Relaxed structures from a DFT study of interstitial H near the interface of pseudomorphic Al0.25Ga0.75N on GaN(0001)

They can include metastable forms and reference structures, such as a clean host or a free molecule. Learned potentials proposed many of the starting structures, and made any amorphous part.

A periodic cell (Al20Ga140HN160, charge +1), relaxed in r2SCAN:
321
Lattice="12.7344 0 0 0 11.0283 0 0 0 25.7721" pbc="T T T"
N 0.005 1.839 0.711
N 3.188 1.837 0.669
N 6.371 1.84 0.718
N 9.556 1.838 0.671
N 1.595 4.592 0.712
N 4.779 4.594 0.717
N 7.962 4.595 0.719
N 11.149 4.594 0.713
N 0.004 7.352 0.668
N 3.186 7.352 0.718
N 6.37 7.351 0.674
N 9.554 7.354 0.715
N 1.596 10.109 0.716
N 4.777 10.108 0.719
N 7.964 10.108 0.72
N 11.144 10.108 0.714
Ga 1.6 0.922 1.345
Ga 4.774 0.922 1.347
Ga 7.969 0.923 1.347
Ga 11.142 0.922 1.343
Ga 3.186 3.669 1.346
Ga 9.556 3.67 1.345
Ga 1.588 6.434 1.344
Ga 4.783 6.436 1.348
Ga 7.958 6.437 1.347
Ga 11.151 6.436 1.343
Ga 0.002 9.183 1.344
Ga 6.37 9.184 1.348
Ga 0.004 3.675 1.353
Ga 6.371 3.677 1.357
Ga 3.185 9.19 1.357
Ga 9.555 9.19 1.357
N 1.595 0.921 3.297
N 4.775 0.921 3.298
N 7.963 0.921 3.298
N 11.143 0.921 3.296
N 0.002 3.676 3.302
N 3.185 3.674 3.297
N 6.369 3.677 3.305
N 9.553 3.675 3.297
N 1.591 6.434 3.296
N 4.778 6.435 3.299
N 7.959 6.435 3.298
N 11.146 6.435 3.295
N 0.001 9.189 3.296
N 3.185 9.191 3.304
N 6.368 9.189 3.299
N 9.552 9.191 3.305
Ga 0.001 1.838 3.935
Ga 3.185 1.839 3.94
Ga 6.369 1.838 3.936
Ga 9.553 1.839 3.939
Ga 1.593 4.596 3.935
Ga 4.776 4.596 3.936
Ga 7.962 4.597 3.936
Ga 11.144 4.597 3.934
Ga 0.001 7.353 3.938
Ga 3.184 7.352 3.935
Ga 6.369 7.353 3.94
Ga 9.553 7.352 3.936
Ga 1.592 10.111 3.935
Ga 4.777 10.111 3.937
Ga 7.96 10.111 3.936
Ga 11.145 10.111 3.935
N 0 1.84 5.889
N 3.183 1.84 5.892
N 6.367 1.84 5.891
N 9.55 1.84 5.891
N 1.592 4.597 5.889
N 4.775 4.597 5.89
N 7.959 4.597 5.89
N 11.142 4.597 5.888
N -0.001 7.354 5.89
N 3.183 7.354 5.889
N 6.367 7.354 5.892
N 9.551 7.354 5.889
N 1.591 10.111 5.889
N 4.775 10.112 5.891
N 7.958 10.112 5.89
N 11.142 10.111 5.889
Ga 1.59 0.921 6.524
Ga 4.775 0.921 6.526
Ga 7.958 0.921 6.525
Ga 11.142 0.921 6.524
Ga -0.001 3.678 6.523
Ga 3.183 3.679 6.525
Ga 6.367 3.678 6.525
Ga 9.551 3.679 6.524
Ga 1.591 6.435 6.523
Ga 4.774 6.435 6.524
Ga 7.959 6.435 6.525
Ga 11.142 6.435 6.524
Ga -0.001 9.192 6.524
Ga 3.183 9.192 6.524
Ga 6.367 9.193 6.525
Ga 9.55 9.192 6.524
N 1.589 0.922 8.48
N 4.773 0.922 8.482
N 7.956 0.922 8.481
N 11.14 0.922 8.479
N 3.181 3.68 8.48
N 6.365 3.679 8.483
N 9.549 3.68 8.479
N 12.731 3.679 8.481
N 1.589 6.437 8.479
N 4.773 6.437 8.479
N 7.957 6.436 8.48
N 11.14 6.436 8.479
N 3.181 9.193 8.482
N 6.364 9.194 8.481
N 9.548 9.193 8.482
N 12.731 9.193 8.479
Ga 3.18 1.841 9.11
Ga 6.365 1.84 9.114
Ga 9.549 1.842 9.11
Ga 12.73 1.841 9.111
Ga 1.589 4.6 9.111
Ga 4.772 4.6 9.111
Ga 7.959 4.599 9.113
Ga 11.139 4.599 9.113
Ga 3.181 7.353 9.111
Ga 6.365 7.355 9.11
Ga 9.549 7.354 9.114
Ga 12.731 7.355 9.11
Ga 1.587 10.112 9.111
Ga 4.774 10.113 9.114
Ga 7.956 10.113 9.113
Ga 11.141 10.113 9.113
N 3.178 1.843 11.069
N 6.363 1.84 11.076
N 9.547 1.843 11.066
N 12.727 1.84 11.069
N 1.588 4.602 11.069
N 4.77 4.603 11.069
N 7.959 4.602 11.071
N 11.136 4.601 11.072
N 3.179 7.352 11.07
N 6.364 7.356 11.067
N 9.547 7.354 11.072
N 12.729 7.356 11.066
N 1.584 10.113 11.069
N 4.773 10.115 11.075
N 7.953 10.115 11.072
N 11.14 10.115 11.072
Ga 1.583 0.922 11.696
Ga 4.769 0.925 11.702
Ga 7.959 0.923 11.701
Ga 11.136 0.924 11.704
Ga 3.178 3.684 11.696
Ga 6.364 3.684 11.689
Ga 9.547 3.679 11.705
Ga 12.729 3.681 11.692
Ga 1.584 6.439 11.703
Ga 4.773 6.44 11.703
Ga 7.955 6.439 11.705
Ga 11.14 6.438 11.705
Ga 3.176 9.192 11.688
Ga 6.365 9.191 11.701
Ga 9.547 9.194 11.695
Ga 12.728 9.191 11.704
N 6.364 3.687 13.642
N 12.728 3.681 13.644
N 3.173 9.191 13.641
N 9.544 9.196 13.647
N 1.608 0.938 13.66
N 4.735 0.944 13.68
N 7.987 0.941 13.669
N 11.104 0.941 13.669
N 9.546 3.645 13.67
N 3.177 3.655 13.66
N 1.554 6.457 13.667
N 4.802 6.458 13.668
N 7.924 6.457 13.67
N 11.168 6.456 13.669
N 6.364 9.158 13.668
N 12.726 9.159 13.668
Al 3.157 1.855 14.231
Al 9.548 1.844 14.267
Ga 12.723 1.843 14.275
Ga 6.373 1.853 14.255
Ga 1.582 4.603 14.275
Ga 4.771 4.603 14.274
Ga 7.958 4.603 14.278
Ga 11.138 4.601 14.28
Ga 3.176 7.354 14.277
Al 6.364 7.355 14.266
Ga 9.548 7.358 14.28
Al 12.727 7.357 14.267
Ga 1.582 10.112 14.274
Ga 4.767 10.1 14.255
Ga 7.955 10.114 14.28
Ga 11.136 10.113 14.28
N 3.139 1.865 16.137
N 9.543 1.844 16.167
N 6.357 1.884 16.234
N 12.724 1.877 16.238
N 1.554 4.583 16.237
N 4.803 4.583 16.238
N 7.925 4.583 16.241
N 11.17 4.582 16.241
N 3.179 7.391 16.239
N 6.361 7.359 16.167
N 9.547 7.395 16.241
N 12.729 7.356 16.165
N 1.616 10.094 16.237
N 4.731 10.099 16.234
N 7.979 10.1 16.247
N 11.104 10.095 16.241
Ga 4.719 0.954 16.644
Ga 1.574 0.919 16.831
Ga 7.965 0.931 16.836
Ga 11.13 0.924 16.84
Ga 3.176 3.692 16.831
Al 6.365 3.691 16.834
Ga 9.55 3.677 16.843
Al 12.729 3.679 16.835
Ga 1.577 6.441 16.838
Ga 4.776 6.443 16.841
Ga 7.953 6.444 16.839
Ga 11.144 6.44 16.842
Al 3.17 9.189 16.833
Ga 6.361 9.184 16.835
Al 9.545 9.195 16.84
Ga 12.724 9.184 16.84
H 5.65 0.411 18.394
N 0.007 3.669 18.729
N 6.379 3.709 18.732
N 3.159 9.168 18.731
N 9.543 9.2 18.735
N 1.653 0.928 18.791
N 4.832 0.89 18.78
N 7.982 0.95 18.807
N 11.119 0.937 18.8
N 3.207 3.619 18.791
N 9.554 3.641 18.803
N 1.554 6.436 18.799
N 4.807 6.458 18.802
N 7.931 6.467 18.799
N 11.175 6.452 18.801
N 12.73 9.148 18.8
N 6.351 9.165 18.807
Ga 0.01 1.843 19.406
Al 3.183 1.839 19.394
Al 9.57 1.842 19.408
Ga 1.589 4.578 19.407
Ga 4.785 4.606 19.415
Ga 7.978 4.622 19.414
Ga 11.156 4.593 19.409
Ga 3.167 7.33 19.414
Al 6.373 7.348 19.41
Al 12.733 7.346 19.408
Ga 9.558 7.367 19.411
Ga 1.581 10.097 19.414
Ga 7.968 10.108 19.426
Ga 11.136 10.105 19.411
Ga 6.475 1.964 19.496
Ga 4.718 9.958 19.498
N 3.214 1.822 21.266
N 9.559 1.837 21.295
N 0.006 7.348 21.295
N 6.371 7.353 21.296
N 0.015 1.871 21.359
N 6.382 1.888 21.402
N 1.571 4.565 21.36
N 4.817 4.576 21.367
N 7.934 4.579 21.368
N 11.184 4.573 21.364
N 3.185 7.386 21.368
N 9.556 7.392 21.366
N 1.629 10.085 21.366
N 4.74 10.075 21.403
N 7.993 10.092 21.375
N 11.114 10.089 21.365
Ga 1.61 0.917 21.971
Ga 4.78 0.919 21.991
Ga 7.989 0.919 21.998
Ga 11.148 0.921 21.976
Al 0.008 3.672 21.973
Ga 3.195 3.662 21.972
Al 6.376 3.697 22.002
Ga 9.56 3.669 21.979
Ga 1.586 6.428 21.978
Ga 4.785 6.439 21.982
Ga 7.961 6.44 21.981
Ga 11.154 6.434 21.976
Ga 0 9.177 21.978
Al 3.169 9.176 22.002
Ga 6.383 9.171 21.999
Al 9.558 9.189 21.981
N 1.637 0.938 23.921
N 4.748 0.937 23.931
N 8.002 0.938 23.94
N 11.115 0.939 23.927
N 3.191 3.629 23.922
N 9.556 3.635 23.929
N 0.006 3.674 23.862
N 6.373 3.68 23.88
N 1.561 6.448 23.928
N 4.814 6.453 23.932
N 7.928 6.454 23.931
N 11.181 6.452 23.928
N 0.004 9.148 23.929
N 6.372 9.148 23.941
N 3.184 9.186 23.88
N 9.555 9.19 23.868
Ga 0.008 1.842 24.535
Al 3.19 1.836 24.549
Ga 6.375 1.844 24.546
Ga 1.593 4.588 24.536
Ga 4.781 4.593 24.544
Ga 7.965 4.595 24.545
Ga 11.153 4.592 24.537
Al 0.004 7.35 24.546
Ga 3.185 7.35 24.545
Ga 9.557 7.356 24.54
Ga 1.596 10.107 24.542
Ga 4.774 10.103 24.547
Ga 7.971 10.105 24.548
Ga 11.143 10.107 24.539
Al 9.561 1.839 24.551
Al 6.372 7.348 24.554

A periodic cell (Al20Ga140HN160, net moment 1 μB), relaxed in r2SCAN:
321
Lattice="12.7344 0 0 0 11.0283 0 0 0 25.7721" pbc="T T T"
N 0.002 1.843 0.714
N 3.185 1.842 0.666
N 6.369 1.844 0.713
N 9.553 1.839 0.675
N 1.594 4.597 0.712
N 4.781 4.597 0.712
N 7.96 4.598 0.718
N 11.149 4.598 0.721
N 0.003 7.355 0.668
N 3.186 7.356 0.713
N 6.367 7.357 0.676
N 9.555 7.359 0.723
N 1.596 10.111 0.712
N 4.775 10.112 0.714
N 7.962 10.112 0.716
N 11.143 10.112 0.715
Ga 1.599 0.924 1.342
Ga 4.771 0.925 1.343
Ga 7.965 0.925 1.347
Ga 11.141 0.924 1.346
Ga 3.187 3.673 1.342
Ga 9.554 3.673 1.347
Ga 1.589 6.439 1.343
Ga 4.781 6.438 1.345
Ga 7.956 6.441 1.347
Ga 11.153 6.441 1.349
Ga 0.003 9.187 1.343
Ga 6.368 9.189 1.347
Ga 0.005 3.678 1.357
Ga 6.369 3.679 1.358
Ga 3.185 9.193 1.354
Ga 9.553 9.196 1.36
N 1.594 0.922 3.294
N 4.773 0.922 3.294
N 7.96 0.922 3.297
N 11.141 0.922 3.297
N 0.001 3.678 3.304
N 3.184 3.676 3.294
N 6.367 3.678 3.304
N 9.551 3.676 3.297
N 1.59 6.436 3.295
N 4.777 6.435 3.296
N 7.957 6.436 3.297
N 11.145 6.436 3.299
N 0 9.19 3.295
N 3.183 9.192 3.302
N 6.367 9.19 3.297
N 9.551 9.193 3.305
Ga 0 1.839 3.935
Ga 3.183 1.84 3.937
Ga 6.366 1.839 3.936
Ga 9.551 1.84 3.939
Ga 1.593 4.597 3.935
Ga 4.774 4.597 3.936
Ga 7.96 4.597 3.936
Ga 11.142 4.597 3.936
Ga 0.001 7.354 3.939
Ga 3.183 7.353 3.935
Ga 6.366 7.354 3.939
Ga 9.551 7.353 3.937
Ga 1.591 10.111 3.934
Ga 4.775 10.112 3.935
Ga 7.958 10.112 3.937
Ga 11.144 10.111 3.936
N 3.18 1.838 5.889
N 6.364 1.838 5.888
N 9.548 1.839 5.891
N 12.731 1.838 5.887
N 1.589 4.596 5.887
N 4.772 4.595 5.888
N 7.956 4.596 5.889
N 11.139 4.596 5.888
N 3.181 7.352 5.887
N 6.364 7.352 5.89
N 9.548 7.352 5.889
N 12.732 7.353 5.89
N 1.588 10.11 5.886
N 4.772 10.11 5.887
N 7.956 10.11 5.889
N 11.14 10.11 5.888
Ga 1.588 0.919 6.523
Ga 4.772 0.919 6.524
Ga 7.956 0.919 6.525
Ga 11.14 0.919 6.525
Ga 3.18 3.677 6.524
Ga 6.364 3.676 6.525
Ga 9.548 3.677 6.525
Ga 12.731 3.676 6.524
Ga 1.589 6.433 6.524
Ga 4.772 6.433 6.524
Ga 7.957 6.433 6.525
Ga 11.139 6.433 6.525
Ga 3.18 9.191 6.523
Ga 6.364 9.191 6.524
Ga 9.548 9.19 6.525
Ga 12.731 9.191 6.525
N 1.585 0.917 8.476
N 4.77 0.917 8.477
N 7.954 0.918 8.479
N 11.137 0.918 8.478
N 3.178 3.676 8.477
N 6.362 3.675 8.482
N 9.545 3.676 8.479
N 12.728 3.675 8.48
N 1.586 6.432 8.477
N 4.77 6.432 8.478
N 7.955 6.432 8.479
N 11.137 6.432 8.479
N 3.178 9.189 8.479
N 6.362 9.189 8.477
N 9.546 9.189 8.481
N 12.729 9.19 8.478
Ga 3.177 1.836 9.107
Ga 6.362 1.835 9.112
Ga 9.546 1.838 9.11
Ga 12.728 1.836 9.113
Ga 1.586 4.595 9.111
Ga 4.768 4.595 9.112
Ga 7.955 4.595 9.114
Ga 11.136 4.595 9.114
Ga 3.177 7.35 9.111
Ga 9.546 7.35 9.114
Ga 6.363 7.351 9.109
Ga 12.729 7.351 9.111
Ga 1.585 10.109 9.112
Ga 4.771 10.107 9.11
Ga 7.953 10.108 9.112
Ga 11.139 10.109 9.114
N 3.173 1.834 11.059
N 6.359 1.831 11.071
N 9.544 1.838 11.065
N 12.725 1.834 11.071
N 1.583 4.595 11.068
N 4.764 4.594 11.071
N 7.953 4.594 11.073
N 11.131 4.595 11.072
N 3.174 7.347 11.067
N 6.362 7.35 11.064
N 9.544 7.347 11.073
N 12.726 7.351 11.066
N 1.581 10.108 11.069
N 4.77 10.104 11.067
N 7.95 10.106 11.069
N 11.137 10.109 11.072
Ga 1.583 0.917 11.703
Ga 4.761 0.914 11.695
Ga 7.956 0.915 11.698
Ga 11.133 0.918 11.706
Ga 3.17 3.67 11.695
Ga 6.358 3.673 11.691
Ga 9.543 3.672 11.706
Ga 12.725 3.674 11.694
Ga 1.581 6.432 11.703
Ga 4.769 6.435 11.697
Ga 7.95 6.432 11.705
Ga 11.137 6.432 11.706
Ga 3.174 9.187 11.691
Ga 6.36 9.186 11.702
Ga 9.544 9.188 11.694
Ga 12.726 9.186 11.705
N 6.353 3.669 13.648
N 12.721 3.673 13.645
N 3.171 9.185 13.641
N 9.544 9.187 13.646
N 1.61 0.933 13.666
N 4.725 0.925 13.655
N 7.987 0.929 13.66
N 11.101 0.936 13.67
N 3.165 3.633 13.657
N 9.54 3.639 13.674
N 1.551 6.448 13.667
N 7.92 6.447 13.673
N 11.166 6.449 13.671
N 4.797 6.454 13.66
N 6.36 9.15 13.667
N 12.725 9.152 13.668
Ga 6.353 1.813 14.245
Ga 4.748 4.598 14.247
Al 3.17 1.832 14.26
Al 9.541 1.835 14.268
Ga 12.724 1.835 14.278
Ga 1.579 4.592 14.275
Ga 7.947 4.591 14.272
Ga 11.134 4.594 14.279
Al 6.358 7.35 14.264
Ga 3.172 7.35 14.275
Ga 9.546 7.351 14.279
Al 12.727 7.351 14.267
Ga 1.583 10.106 14.278
Ga 4.763 10.099 14.273
Ga 7.952 10.104 14.276
Ga 11.136 10.108 14.278
N 3.171 1.833 16.159
N 6.345 1.835 16.198
N 9.536 1.843 16.172
N 12.723 1.873 16.239
N 1.546 4.575 16.236
N 4.765 4.584 16.205
N 11.159 4.577 16.247
N 6.362 7.346 16.166
N 3.175 7.382 16.237
N 9.543 7.386 16.245
N 12.728 7.352 16.166
N 1.615 10.088 16.239
N 4.733 10.075 16.233
N 7.982 10.088 16.239
N 11.105 10.095 16.24
N 7.893 4.563 16.254
Al 6.296 3.639 16.704
Ga 1.585 0.918 16.838
Ga 4.747 0.9 16.826
Ga 7.95 0.918 16.83
Ga 11.127 0.925 16.841
Ga 3.162 3.663 16.831
Ga 9.535 3.675 16.829
Al 12.726 3.672 16.83
Ga 1.579 6.433 16.838
Ga 4.772 6.435 16.829
Ga 7.945 6.432 16.826
Ga 11.146 6.44 16.839
Al 3.171 9.181 16.833
Ga 6.359 9.181 16.838
Al 9.546 9.196 16.829
Ga 12.727 9.185 16.84
N 6.213 3.525 18.616
N 0.019 3.673 18.726
H 7.223 3.66 18.674
N 3.172 9.173 18.727
N 9.559 9.227 18.724
N 1.615 0.937 18.799
N 4.702 0.892 18.789
N 7.979 0.949 18.799
N 11.099 0.959 18.803
N 3.198 3.634 18.796
N 9.56 3.66 18.813
N 1.562 6.447 18.8
N 4.824 6.449 18.795
N 7.952 6.51 18.802
N 11.182 6.461 18.806
N 6.366 9.154 18.801
N 12.731 9.158 18.802
Ga 6.311 1.729 19.422
Ga 0 1.844 19.41
Al 3.172 1.83 19.403
Al 9.541 1.841 19.421
Ga 1.601 4.591 19.407
Ga 4.764 4.613 19.415
Ga 11.216 4.603 19.414
Al 0.013 7.361 19.408
Ga 3.182 7.352 19.406
Al 6.364 7.368 19.417
Ga 9.6 7.435 19.413
Ga 1.596 10.105 19.407
Ga 4.749 10.076 19.408
Ga 7.963 10.11 19.408
Ga 11.148 10.13 19.409
Ga 8.304 4.853 19.601
N 3.186 1.84 21.291
N 9.551 1.846 21.304
N 0.007 7.356 21.295
N 6.374 7.359 21.302
N 0.003 1.881 21.366
N 6.366 1.878 21.359
N 1.57 4.578 21.363
N 4.827 4.579 21.356
N 7.958 4.604 21.424
N 11.186 4.582 21.37
N 3.191 7.389 21.363
N 9.559 7.403 21.37
N 1.629 10.092 21.364
N 4.742 10.091 21.366
N 7.995 10.097 21.366
N 11.114 10.098 21.365
Ga 1.601 0.924 21.974
Ga 4.761 0.921 21.982
Ga 7.968 0.925 21.983
Ga 11.144 0.926 21.98
Al 0.016 3.678 21.98
Ga 3.191 3.667 21.973
Al 6.373 3.676 21.973
Ga 9.591 3.652 22.022
Ga 1.592 6.439 21.975
Ga 4.787 6.443 21.981
Ga 11.162 6.447 21.985
Ga 7.954 6.492 22.031
Ga 0.005 9.187 21.976
Al 3.184 9.19 21.976
Ga 6.366 9.195 21.98
Al 9.558 9.207 21.983
N 1.631 0.943 23.927
N 4.744 0.943 23.93
N 7.998 0.944 23.931
N 11.111 0.944 23.931
N 3.193 3.639 23.924
N 0.007 3.681 23.867
N 6.378 3.681 23.858
N 1.562 6.456 23.927
N 4.817 6.456 23.93
N 11.182 6.458 23.933
N 0.003 9.154 23.928
N 3.187 9.192 23.865
N 6.37 9.155 23.931
N 9.555 9.197 23.869
N 9.562 3.638 23.953
N 7.93 6.467 23.958
Ga 0.006 1.846 24.539
Al 3.186 1.842 24.545
Ga 6.37 1.846 24.54
Ga 1.596 4.597 24.537
Ga 4.786 4.596 24.538
Ga 7.96 4.597 24.548
Al 0.007 7.357 24.547
Ga 3.187 7.36 24.538
Ga 1.599 10.111 24.537
Ga 4.772 10.11 24.54
Ga 7.965 10.111 24.543
Ga 11.145 10.112 24.54
Al 9.556 1.836 24.558
Ga 11.161 4.6 24.551
Al 6.365 7.362 24.559
Ga 9.563 7.369 24.553

A periodic cell (Al20Ga140HN160, net moment 1 μB), relaxed in r2SCAN:
321
Lattice="12.7344 0 0 0 11.0283 0 0 0 25.7721" pbc="T T T"
N 0.004 1.836 0.723
N 3.187 1.835 0.673
N 6.37 1.838 0.717
N 9.554 1.835 0.672
N 1.595 4.592 0.721
N 4.781 4.592 0.716
N 7.961 4.591 0.716
N 11.147 4.591 0.718
N 0.004 7.349 0.676
N 6.371 7.349 0.669
N 3.187 7.351 0.717
N 9.553 7.351 0.718
N 1.597 10.105 0.719
N 4.777 10.106 0.716
N 7.963 10.105 0.719
N 11.144 10.104 0.721
Ga 1.601 0.919 1.345
Ga 4.774 0.919 1.342
Ga 7.967 0.92 1.341
Ga 11.14 0.919 1.343
Ga 3.188 3.668 1.343
Ga 9.553 3.667 1.342
Ga 1.59 6.434 1.344
Ga 4.784 6.434 1.341
Ga 7.956 6.433 1.342
Ga 11.15 6.433 1.343
Ga 0.003 9.181 1.345
Ga 6.369 9.181 1.341
Ga 0.003 3.674 1.355
Ga 6.371 3.674 1.354
Ga 3.187 9.188 1.353
Ga 9.553 9.187 1.356
N 1.593 0.919 3.299
N 4.773 0.92 3.296
N 7.96 0.92 3.296
N 11.139 0.919 3.298
N 3.183 3.674 3.297
N 6.367 3.676 3.304
N 9.55 3.674 3.297
N 12.733 3.676 3.305
N 1.589 6.434 3.298
N 4.776 6.434 3.296
N 7.956 6.434 3.297
N 11.143 6.434 3.297
N -0.001 9.188 3.299
N 3.182 9.19 3.304
N 6.366 9.188 3.296
N 9.55 9.19 3.306
Ga 3.183 1.838 3.937
Ga 6.366 1.837 3.933
Ga 9.55 1.838 3.937
Ga 12.733 1.837 3.935
Ga 1.591 4.595 3.934
Ga 4.774 4.595 3.933
Ga 7.959 4.595 3.934
Ga 11.14 4.595 3.934
Ga 3.182 7.351 3.933
Ga 6.366 7.352 3.936
Ga 9.55 7.351 3.935
Ga 12.733 7.352 3.938
Ga 1.59 10.109 3.935
Ga 4.775 10.109 3.933
Ga 7.957 10.11 3.933
Ga 11.142 10.11 3.935
N 3.178 1.84 5.889
N 6.363 1.84 5.888
N 9.547 1.841 5.89
N 12.729 1.84 5.889
N 1.586 4.598 5.888
N 4.77 4.597 5.887
N 7.955 4.598 5.889
N 11.137 4.597 5.888
N 3.177 7.354 5.886
N 6.363 7.355 5.889
N 9.546 7.354 5.889
N 12.729 7.354 5.891
N 1.586 10.111 5.889
N 4.77 10.111 5.886
N 7.954 10.112 5.886
N 11.139 10.112 5.889
Ga 1.586 0.92 6.525
Ga 4.77 0.921 6.522
Ga 7.955 0.921 6.524
Ga 11.137 0.921 6.527
Ga 3.176 3.678 6.522
Ga 6.362 3.679 6.524
Ga 9.545 3.679 6.526
Ga 12.728 3.678 6.526
Ga 1.586 6.435 6.525
Ga 4.768 6.436 6.52
Ga 7.954 6.436 6.524
Ga 11.137 6.434 6.525
Ga 3.178 9.192 6.524
Ga 6.362 9.195 6.522
Ga 9.546 9.194 6.524
Ga 12.729 9.193 6.526
N 1.582 0.922 8.478
N 4.765 0.923 8.474
N 7.953 0.924 8.477
N 11.133 0.924 8.481
N 3.17 3.68 8.474
N 6.357 3.681 8.48
N 9.541 3.681 8.48
N 12.723 3.68 8.482
N 1.582 6.437 8.478
N 4.763 6.44 8.472
N 7.95 6.439 8.479
N 11.135 6.435 8.478
N 3.174 9.195 8.48
N 6.359 9.2 8.475
N 9.543 9.197 8.479
N 12.725 9.194 8.48
Ga 3.174 1.842 9.111
Ga 6.359 1.837 9.108
Ga 9.542 1.844 9.118
Ga 12.726 1.841 9.117
Ga 1.581 4.6 9.115
Ga 4.76 4.603 9.105
Ga 7.951 4.601 9.114
Ga 11.13 4.599 9.12
Ga 3.173 7.356 9.115
Ga 6.354 7.361 9.104
Ga 9.546 7.358 9.11
Ga 12.725 7.356 9.116
Ga 1.582 10.114 9.117
Ga 4.766 10.116 9.114
Ga 7.951 10.116 9.115
Ga 11.136 10.115 9.118
N 3.171 1.843 11.062
N 6.356 1.833 11.06
N 9.541 1.848 11.073
N 12.725 1.84 11.071
N 1.576 4.602 11.069
N 4.748 4.608 11.056
N 7.944 4.607 11.072
N 11.124 4.6 11.078
N 3.168 7.356 11.07
N 6.345 7.369 11.052
N 9.547 7.362 11.063
N 12.721 7.356 11.069
N 1.578 10.115 11.072
N 4.763 10.119 11.068
N 7.948 10.12 11.071
N 11.136 10.118 11.074
Ga 1.583 0.924 11.711
Ga 4.761 0.927 11.707
Ga 7.951 0.929 11.714
Ga 11.133 0.927 11.713
Ga 3.165 3.68 11.704
Ga 6.336 3.676 11.666
Ga 9.533 3.683 11.72
Ga 12.72 3.679 11.701
Ga 1.577 6.439 11.711
Ga 4.763 6.442 11.704
Ga 11.131 6.438 11.714
Ga 7.942 6.462 11.68
Ga 3.172 9.196 11.699
Ga 6.354 9.203 11.705
Ga 9.541 9.2 11.7
Ga 12.724 9.192 11.712
N 6.313 3.673 13.598
N 12.715 3.675 13.646
N 7.904 6.504 13.624
N 3.173 9.197 13.646
N 9.54 9.202 13.649
N 1.613 0.938 13.671
N 4.731 0.948 13.667
N 11.105 0.944 13.671
N 7.983 0.952 13.677
N 3.157 3.643 13.66
N 9.509 3.663 13.699
N 1.546 6.454 13.671
N 4.79 6.461 13.665
N 11.157 6.451 13.677
N 6.352 9.182 13.662
N 12.725 9.154 13.671
Ga 7.877 4.645 14.181
Al 3.171 1.845 14.272
Al 9.547 1.845 14.289
Ga 12.729 1.84 14.293
Ga 6.355 1.853 14.277
Ga 1.573 4.597 14.285
Ga 4.742 4.603 14.278
Ga 11.128 4.595 14.301
Ga 3.167 7.36 14.287
Al 6.341 7.383 14.265
Ga 9.534 7.359 14.279
Al 12.72 7.351 14.279
Ga 1.581 10.11 14.288
Ga 4.76 10.124 14.285
Ga 7.949 10.123 14.292
Ga 11.136 10.112 14.287
N 7.498 4.828 16.065
N 3.178 1.841 16.169
N 9.615 1.756 16.179
N 6.369 1.896 16.239
N 1.567 4.582 16.24
N 4.706 4.594 16.235
N 11.278 4.572 16.249
N 12.724 7.338 16.174
N 3.161 7.401 16.243
N 6.303 7.438 16.158
N 9.535 7.38 16.241
N 1.617 10.086 16.246
N 4.723 10.122 16.242
N 11.125 10.05 16.244
N 0.016 1.86 16.255
N 7.986 10.106 16.251
H 8.363 4.328 16.435
Ga 4.764 0.937 16.849
Al 6.233 3.691 16.836
Ga 4.757 6.453 16.839
Ga 7.879 6.548 16.841
Al 3.178 9.197 16.846
Al 9.548 9.188 16.845
Ga 1.609 0.909 16.856
Ga 7.978 0.943 16.86
Ga 11.184 0.855 16.865
Al 0.061 3.663 16.86
Ga 3.148 3.666 16.859
Ga 1.578 6.433 16.851
Ga 11.139 6.42 16.86
Ga 0.008 9.158 16.854
Ga 6.343 9.234 16.853
Ga 9.826 3.515 16.979
N 6.378 3.676 18.72
N 3.191 9.188 18.739
N 9.556 9.181 18.739
N 1.639 0.929 18.814
N 4.754 0.94 18.808
N 8.008 0.937 18.818
N 11.133 0.911 18.823
N 3.195 3.631 18.817
N 0.028 3.663 18.753
N 1.566 6.444 18.812
N 7.929 6.446 18.793
N 11.184 6.441 18.818
N 4.812 6.452 18.801
N 0.012 9.138 18.812
N 6.37 9.155 18.811
N 9.63 3.593 18.916
Ga 0.017 1.832 19.429
Al 3.195 1.833 19.419
Ga 6.381 1.845 19.412
Ga 1.606 4.587 19.429
Ga 4.791 4.594 19.415
Ga 7.985 4.574 19.385
Al 0.01 7.343 19.418
Al 6.369 7.35 19.411
Ga 9.556 7.348 19.413
Ga 3.189 7.357 19.413
Ga 1.605 10.098 19.419
Ga 4.774 10.107 19.418
Ga 7.97 10.1 19.415
Ga 11.149 10.082 19.425
Al 9.578 1.794 19.461
Ga 11.199 4.593 19.464
N 3.194 1.832 21.307
N 9.564 1.811 21.338
N 0.01 7.345 21.307
N 6.375 7.345 21.299
N 0.011 1.868 21.385
N 6.378 1.871 21.371
N 1.573 4.57 21.384
N 4.821 4.572 21.37
N 7.941 4.566 21.353
N 11.2 4.576 21.408
N 3.192 7.385 21.372
N 9.558 7.381 21.371
N 1.633 10.084 21.376
N 4.75 10.086 21.374
N 7.999 10.081 21.374
N 11.119 10.076 21.381
Ga 1.61 0.915 21.984
Ga 4.779 0.919 21.979
Ga 7.969 0.91 21.989
Ga 11.153 0.906 21.995
Al 0.018 3.667 21.997
Ga 3.198 3.662 21.981
Al 6.382 3.672 21.972
Ga 9.563 3.658 21.974
Ga 1.595 6.432 21.983
Ga 4.79 6.432 21.977
Ga 7.96 6.425 21.971
Ga 11.159 6.437 21.991
Ga 0.011 9.173 21.983
Al 3.192 9.185 21.98
Ga 6.374 9.175 21.976
Al 9.556 9.181 21.981
N 1.635 0.933 23.939
N 4.748 0.935 23.934
N 7.997 0.932 23.941
N 11.118 0.93 23.946
N 3.193 3.631 23.936
N 9.558 3.63 23.933
N 0.011 3.668 23.885
N 6.376 3.672 23.866
N 1.564 6.449 23.938
N 4.816 6.449 23.932
N 7.93 6.447 23.929
N 11.183 6.452 23.943
N 0.007 9.144 23.938
N 6.373 9.144 23.933
N 3.19 9.185 23.872
N 9.556 9.184 23.873
Ga 0.009 1.835 24.546
Al 3.192 1.833 24.548
Ga 6.373 1.84 24.538
Al 9.557 1.833 24.546
Ga 1.598 4.589 24.542
Ga 4.789 4.589 24.536
Ga 7.963 4.588 24.536
Ga 11.153 4.588 24.538
Al 6.373 7.346 24.543
Ga 3.191 7.352 24.538
Ga 9.554 7.351 24.539
Ga 1.603 10.102 24.54
Ga 4.778 10.102 24.537
Ga 7.967 10.1 24.54
Ga 11.145 10.098 24.543
Al 0.007 7.348 24.552
